Relaxed structures: I-42d SiO2(110) on Fm-3m ScN(100)

2 cells of SiO2(110) on 5 of ScN(100), with [001] along [01-3]; the film is strained by +3.1% and −2.4% in the plane and +0.4% along its normal. The learned potential PET-MAD placed the film on the substrate, for up to three pairs of terminations. DFT then relaxed up to 6 Å on each side of the interface, with the rest of the substrate held and the rest of the film rigid, and the same atoms of each slab alone.

The interface (50 N, 44 O, 50 Sc and 22 Si atoms), relaxed in r2SCAN+rVV10:
166
Lattice="3.1844 6.3688 0 -6.3688 3.1844 0 0 0 53.76" pbc="T T F"
Sc -1.592 1.591 6.935
N -3.184 3.183 6.908
N 0 3.183 6.908
Sc -4.777 4.775 6.935
Sc -1.592 4.775 6.935
Sc 1.592 4.775 6.935
N -3.184 6.367 6.908
N 0 6.367 6.908
Sc -1.592 7.959 6.935
N -3.184 9.552 6.908
N -1.594 1.591 9.092
Sc -6.366 3.185 9.108
Sc -3.182 3.185 9.108
Sc 0.003 3.185 9.108
N -4.778 4.775 9.092
N -1.594 4.775 9.092
N 1.591 4.775 9.092
Sc -3.182 6.369 9.108
Sc 0.003 6.369 9.108
N -1.594 7.96 9.092
N 0 0 11.327
Sc -1.592 1.592 11.327
N -3.184 3.184 11.327
N 0 3.184 11.327
Sc -4.777 4.777 11.327
Sc -1.592 4.777 11.327
Sc 1.592 4.777 11.327
N -3.184 6.369 11.327
N 0 6.369 11.327
Sc -1.592 7.961 11.327
Sc 0 0 13.579
N -1.592 1.592 13.579
Sc -3.184 3.184 13.579
Sc 0 3.184 13.579
N -4.777 4.777 13.579
N -1.592 4.777 13.579
N 1.592 4.777 13.579
Sc -3.184 6.369 13.579
Sc 0 6.369 13.579
N -1.592 7.961 13.579
N 0 0 15.831
Sc -1.592 1.592 15.831
N -3.184 3.184 15.831
N 0 3.184 15.831
Sc -4.777 4.777 15.831
Sc -1.592 4.777 15.831
Sc 1.592 4.777 15.831
N -3.184 6.369 15.831
N 0 6.369 15.831
Sc -1.592 7.961 15.831
Sc 0 0 18.083
N -1.592 1.592 18.083
Sc -3.184 3.184 18.083
Sc 0 3.184 18.083
N -4.777 4.777 18.083
N -1.592 4.777 18.083
N 1.592 4.777 18.083
Sc -3.184 6.369 18.083
Sc 0 6.369 18.083
N -1.592 7.961 18.083
N 0 0 20.334
Sc -1.592 1.592 20.334
N -3.184 3.184 20.334
N 0 3.184 20.334
Sc -4.777 4.777 20.334
Sc -1.592 4.777 20.334
Sc 1.592 4.777 20.334
N -3.184 6.369 20.334
N 0 6.369 20.334
Sc -1.592 7.961 20.334
N 1.597 4.768 22.549
N -1.604 1.6 22.559
Sc -3.191 3.186 22.574
Sc 0.001 3.182 22.57
N -4.778 4.777 22.587
N -1.593 4.773 22.593
Sc -3.19 6.364 22.572
Sc 0.006 6.373 22.57
Sc 3.184 6.368 22.574
N -1.588 7.966 22.558
N -0.001 0.011 24.778
Sc -1.57 1.637 24.802
N -0.002 3.186 24.824
Sc 1.571 4.732 24.79
Sc -4.773 4.777 24.841
Sc -1.609 4.793 24.798
N -3.175 6.32 24.83
N -0.016 6.349 24.794
Sc -1.6 7.942 24.794
N -3.178 3.237 24.866
N -1.653 1.622 26.928
N 1.627 4.764 26.897
Sc 3.101 6.269 26.923
N -1.56 7.993 26.898
Sc 0.109 6.453 26.958
Sc -3.233 3.087 27.101
Sc 0 3.23 27.171
N -4.9 4.632 27.203
Sc -3.156 6.514 27.236
N -1.496 4.795 27.388
Si -5.384 4.582 28.912
Si -1.338 5.39 29.047
O -2.471 6.517 29.115
O -0.286 0.268 29.198
O 0.444 2.858 29.158
O 0.253 5.947 29.184
O -4.087 3.848 29.594
Si 1.576 6.262 30.148
O -1.623 4.413 30.311
Si -3.159 4.386 30.831
O -2.095 1.164 31.007
O 1.934 5.079 31.181
O -3.854 5.716 31.337
O -3.171 3.342 32.034
Si -3.898 7.081 32.163
Si -2.263 2.049 32.342
O -2.418 7.396 32.731
O -0.769 2.393 32.817
O 1.507 3.584 33.426
O 0.049 7.775 33.533
Si 0.079 3.081 33.997
Si -1.513 7.857 33.997
O -5.42 2.844 34.493
O -0.644 4.436 34.493
O 0.154 2.049 35.235
O -1.438 6.825 35.235
Si -5.493 3.877 35.731
Si -0.716 5.469 35.731
O -3.978 4.099 36.239
O 0.799 5.691 36.239
O 0.002 0.122 36.96
O -1.59 4.899 36.96
Si -3.105 4.673 37.468
Si 1.672 6.265 37.468
O -2.236 1.252 37.964
O -3.828 6.028 37.964
O -3.03 3.641 38.706
O 1.746 5.233 38.706
Si -2.308 2.285 39.201
Si -3.901 7.062 39.201
O -0.793 2.507 39.709
O -2.385 7.283 39.709
O -3.183 1.714 40.43
O 1.594 3.307 40.43
Si 0.079 3.081 40.938
Si -1.513 7.857 40.938
O -5.42 2.844 41.434
O -0.644 4.436 41.434
O 0.139 2.048 42.18
O -1.453 6.824 42.18
Si -5.508 3.875 42.672
Si -0.731 5.467 42.672
O -4.011 4.122 43.216
O 0.765 5.714 43.216
O -0.011 0.09 43.889
O -1.604 4.867 43.889
Si -3.11 4.661 44.433
Si 1.667 6.253 44.433
O -2.189 1.261 44.952
O -3.782 6.037 44.952
O -2.993 3.594 45.645
O 1.783 5.186 45.645
Si -1.879 2.479 45.961
Si -3.471 7.256 45.961
O -0.694 2.562 46.891
O -2.286 7.338 46.891

The strained slab of I-42d SiO2(110) alone (44 O and 22 Si atoms), relaxed in r2SCAN+rVV10:
66
Lattice="3.1844 6.3688 0 -6.3688 3.1844 0 0 0 33.6" pbc="T T F"
O -0.921 4.495 7.051
Si -0.421 4.529 8.478
O 0.195 2.988 9.013
O -4.099 4.288 8.998
O 0.819 5.51 8.969
Si 0.764 1.569 9.153
O -0.153 0.368 9.568
O -1.52 4.849 9.707
Si 1.575 6.224 10.15
Si -3.007 4.663 10.188
O -3.782 5.97 10.771
O 0.839 7.526 10.752
O -3.061 3.567 11.377
O 1.889 5.249 11.401
Si -2.336 2.241 11.943
Si -3.874 7.056 11.954
O -0.812 2.49 12.451
O -2.365 7.246 12.471
O -3.191 1.74 13.216
O 1.568 3.339 13.164
Si 0.067 3.072 13.691
Si -1.525 7.849 13.691
O -5.433 2.835 14.187
O -0.656 4.428 14.187
O 0.141 2.04 14.93
O -1.451 6.817 14.93
Si -5.505 3.869 15.425
Si -0.729 5.461 15.425
O -3.99 4.09 15.933
O 0.786 5.682 15.933
O -0.011 0.114 16.654
O -1.603 4.89 16.654
Si -3.118 4.665 17.162
Si 1.659 6.257 17.162
O -2.248 1.243 17.658
O -3.841 6.02 17.658
O -3.043 3.632 18.4
O 1.734 5.224 18.4
Si -2.321 2.276 18.895
Si -3.913 7.053 18.895
O -0.806 2.498 19.403
O -2.398 7.275 19.403
O -3.195 1.706 20.124
O 1.581 3.298 20.124
Si 0.067 3.072 20.632
Si -1.525 7.849 20.632
O -5.433 2.835 21.128
O -0.656 4.428 21.128
O 0.127 2.039 21.874
O -1.465 6.816 21.874
Si -5.52 3.866 22.366
Si -0.744 5.459 22.366
O -4.024 4.113 22.91
O 0.752 5.705 22.91
O -0.024 0.082 23.583
O -1.616 4.858 23.583
Si -3.122 4.652 24.128
Si 1.654 6.245 24.128
O -2.202 1.252 24.646
O -3.794 6.029 24.646
O -3.006 3.586 25.339
O 1.77 5.178 25.339
Si -1.892 2.47 25.655
Si -3.484 7.247 25.655
O -0.706 2.553 26.585
O -2.299 7.329 26.585
